Relaxed surfaces of Bi2Ga4O9 (Pbam)

Miller indices refer to the conventional cell with roughly a = 7.9 Å, b = 8.3 Å, c = 5.9 Å. A slab's termination, or an adsorbate's site, needn't be the most stable one. Unless it was free, the lattice is the bulk crystal's, which may come from another functional.

A (221) slab (16 Bi, 32 Ga and 72 O atoms), relaxed in PBEsol with the first 52 atoms held:
120
Lattice="11.4931 0 0 5.4417 13.1602 0 0 0 26.1297" pbc="T T F"
O 12.36 6.027 11.147
O 8.008 9.243 11.071
O 13.08 10.915 11.13
Ga 13.022 4.281 11.24
O 5.634 7.614 11.153
O 3.331 4.24 11.325
O 9.077 4.24 11.325
Ga 5.132 4.199 11.411
O 1.027 0.867 11.497
O 5.794 2.453 11.504
O 10.516 10.726 11.521
O 15.588 12.398 11.58
Bi 3.433 0.715 11.812
Ga 6.051 12.111 11.951
Ga 11.798 12.111 11.951
O 7.576 0.535 12.182
Ga 8.887 10.351 12.293
O 12.36 8.602 12.394
O 8.008 11.998 12.406
O 5.903 10.257 12.488
Bi 7.1 6.904 12.619
Bi 11.055 6.906 12.614
O 12.251 3.552 12.745
O 10.146 1.812 12.827
O 5.794 5.208 12.839
Ga 9.267 3.458 12.94
O 5.137 0.114 13.051
Ga 6.356 1.698 13.282
Ga 12.103 1.698 13.282
Bi 14.721 13.095 13.421
O 2.566 1.411 13.653
O 7.639 3.084 13.712
O 12.36 11.356 13.729
O 5.634 12.943 13.735
Ga 13.022 9.61 13.822
O 9.077 9.569 13.908
O 14.824 9.569 13.908
Ga 5.132 9.528 13.993
O 5.074 2.894 14.103
O 12.52 6.196 14.08
O 5.794 7.782 14.086
O 10.146 4.567 14.162
Bi 3.433 6.044 14.394
Ga 6.356 4.28 14.533
Ga 12.103 4.28 14.533
O 7.576 5.864 14.764
Ga 3.445 2.52 14.875
O 6.918 0.77 14.976
O 2.566 4.166 14.988
O 11.954 2.426 15.07
Bi 7.1 12.233 15.201
Bi 11.055 12.235 15.197
O 5.869 11.193 7.403
Bi 4.832 9.465 7.758
Ga 6.971 11.979 8.643
O 1.641 0.626 8.676
O 10.448 5.65 8.77
O 4.309 7.122 8.823
O 8.671 11.22 8.826
O 6.462 8.749 8.894
O 11.111 10.016 8.991
Bi 8.88 8.77 9.12
O 14.022 12.978 9.306
O 12.921 8.08 9.381
Ga 6.002 6.617 9.527
Ga 11.639 6.746 9.545
Ga 10.309 11.53 9.517
O 7.927 6.696 9.579
Bi 11.6 1.587 9.671
O 12.468 3.422 9.744
O 15.426 9.837 9.799
O 6.028 4.857 9.942
Ga 9.087 5.345 9.935
Bi 7.272 1.328 10.078
O 6.174 11.358 10.212
O 11.098 13.014 10.246
Ga 14.598 11.545 10.28
Bi 3.242 7.728 10.507
O 10.478 7.923 10.532
Ga 11.908 9.425 10.61
Ga 6.121 9.531 10.714
O 12.334 8.899 15.355
O 5.804 10.519 15.396
O 10.156 7.15 15.507
O 5.161 5.451 15.623
Ga 9.222 8.751 15.576
Ga 6.217 7.012 15.792
Bi 9.166 5.104 16.008
Ga 12.071 7.068 15.959
O 7.39 3.638 16.204
O 14.13 6.616 16.221
O 9.4 1.257 16.279
O 11.79 5.091 16.338
O 7.534 8.282 16.423
Ga 7.604 1.817 16.458
O 12.625 11.568 16.506
Ga 11.111 1.745 16.577
O 3.167 2.157 16.715
O 0.535 0.052 16.761
O 10.208 9.769 16.835
O 4.999 8.117 16.924
Ga 6.22 9.609 17.043
Bi 15.019 11.698 16.992
Ga 14.566 8.101 17.165
Ga 12.248 9.714 17.212
O 7.624 10.981 17.26
Bi 1.818 4.088 17.423
O 14.202 9.798 17.555
O 9.905 12.627 17.563
O 12.522 7.861 17.678
Ga 3.262 0.762 17.849
O 6.634 1.111 17.844
O 11.874 2.726 17.917
Ga 12.464 12.549 18.242
O 5.269 10.809 18.291
Ga 6.495 12.166 18.288
Bi 9.558 10.785 18.569
O 14.247 12.468 18.701
O 11.681 10.903 18.81
O 2.185 0.125 19.157

A (110) slab (8 Bi, 16 Ga and 36 O atoms), relaxed in PBEsol with the first 26 atoms held:
60
Lattice="5.9216 0 0 0 11.4931 0 0 0 25.2998" pbc="T T F"
O 1.43 4.575 10.451
O 4.491 4.575 10.451
Ga 2.961 3.913 11.297
O 2.961 2.111 11.391
Bi 0 5.88 11.389
O 2.961 7.858 11.391
Bi 0 9.835 11.394
Ga 2.961 0.31 11.486
O 1.43 11.141 12.331
O 4.491 11.141 12.331
O 0 4.415 13.017
O 2.961 4.683 12.968
Ga 2.961 7.668 13.185
Bi 0 2.009 13.366
O 1.43 6.788 13.802
O 4.491 6.788 13.802
O 0 9.359 13.778
O 2.961 9.296 14.044
Ga 1.526 4.832 14.261
Ga 4.395 4.832 14.261
Ga 1.526 10.579 14.261
Ga 4.395 10.579 14.261
O 2.961 0.368 14.478
O 0 0.305 14.743
O 1.43 2.876 14.719
O 4.491 2.876 14.719
O 2.961 11.479 7.267
O 0 10.5 7.394
Bi 0 8.34 7.577
Ga 2.961 1.957 7.778
O 2.961 3.874 7.919
O 0 3.914 8.135
O 1.357 1.522 8.447
O 4.565 1.522 8.447
Ga 1.508 11.043 8.495
Ga 4.413 11.043 8.495
Ga 1.488 5.032 8.555
Ga 4.433 5.032 8.555
O 2.961 6.321 8.605
O 0 6.35 8.848
O 1.503 8.936 8.916
O 4.419 8.936 8.916
Ga 2.961 7.982 9.558
Bi 0 2.311 9.765
O 2.961 10.986 9.846
O 0 11.333 9.883
Bi 0 7.586 15.213
Ga 2.961 2.007 15.438
O 2.961 4.943 15.55
O 0 5.27 15.484
O 1.359 10.135 16.247
O 4.562 10.135 16.247
Ga 2.961 9.302 16.43
O 2.961 7.577 16.524
Bi 0 0.225 16.88
O 2.961 1.42 17.119
Ga 2.961 5.848 17.189
Bi 0 4.296 17.45
O 1.433 5.561 18.109
O 4.488 5.561 18.109

A (111) slab (12 Bi, 24 Ga and 54 O atoms), relaxed in PBEsol with the first 34 atoms held:
90
Lattice="9.8797 0 0 3.5493 9.5926 0 0 0 27.4633" pbc="T T F"
O 10.438 9.52 11.515
Bi 1.691 0.59 11.67
Bi 7.421 6.884 11.673
O 12.103 7.546 11.827
O 9.449 0.755 11.991
O 4.449 1.323 12.407
Ga 3.618 6.516 12.443
O 5.388 4.108 12.599
Ga 3.696 3.169 12.67
Ga 10.41 7.966 12.67
O 1.829 2.438 12.839
Bi 10.586 4.58 13.089
O 2.827 4.94 13.066
O 7.827 5.588 13.341
O 8.543 8.195 13.385
Ga 8.658 1.026 13.664
O 7.721 2.566 13.732
O 4.556 7.362 13.732
Ga 6.784 4.106 13.8
O 10.448 6.529 14.078
O 11.164 9.136 14.122
O 2.735 0.191 14.397
Bi 4.856 0.552 14.374
O 3.733 2.694 14.625
Ga 1.866 1.962 14.794
Ga 8.581 6.758 14.794
O 10.054 1.023 14.864
Ga 5.493 8.208 15.02
O 10.993 3.809 15.056
O 5.993 4.377 15.472
O 6.889 7.178 15.636
Bi 3.872 4.541 15.794
Bi 11.57 7.841 15.791
O 8.553 5.204 15.948
O 3.596 9.462 7.177
Bi 11.483 9.465 7.574
O 2.958 0.178 7.817
O 8.054 3.881 8.215
Ga 1.277 0.304 8.478
O 8.631 6.898 8.527
O 6.158 7.06 8.478
Ga 7.093 5.4 8.605
Ga 7.423 8.433 8.643
O 5.205 4.715 8.748
Bi 4.124 6.6 8.931
O 11.418 7.952 9.102
O 8.321 0.929 9.293
O 11.201 5.062 9.402
Ga 10.168 6.619 9.551
O 1.33 1.847 9.743
Ga 2.05 3.521 9.827
O 4.191 8.832 9.948
Bi 8.27 2.968 10.073
O 6.167 2.477 10.279
O 7.846 9.172 10.271
O 7.208 5.025 10.529
Ga 5.346 4.223 10.614
O 3.576 3.374 10.749
Ga 12.163 9.113 10.676
Ga 5.457 0.874 10.908
O 4.62 6.109 10.938
O 9.556 6.685 11.324
O 9.435 8.04 16.139
O 4.492 8.615 16.525
Ga 9.985 4.258 16.555
O 1.986 1.757 16.714
Ga 10.096 0.908 16.849
Ga 6.828 5.612 16.787
O 8.234 0.107 16.934
O 9.275 2.654 17.184
O 11.145 5.552 17.192
Bi 7.171 2.163 17.39
O 4.921 5.892 17.515
Ga 3.512 1.61 17.636
O 4.232 3.284 17.721
Ga 8.823 8.105 17.913
O 4.241 0.069 18.062
O 7.121 4.203 18.17
O 7.574 6.772 18.362
Bi 4.988 8.124 18.532
O 0.357 0.417 18.716
Ga 11.569 6.291 18.82
O 10.361 7.826 18.937
Ga 11.898 9.324 18.859
Ga 4.285 4.827 18.986
O 2.953 7.665 18.985
O 7.388 1.251 19.249
O 2.605 4.954 19.647
Bi 7.508 5.259 19.889
O 5.516 5.262 20.286
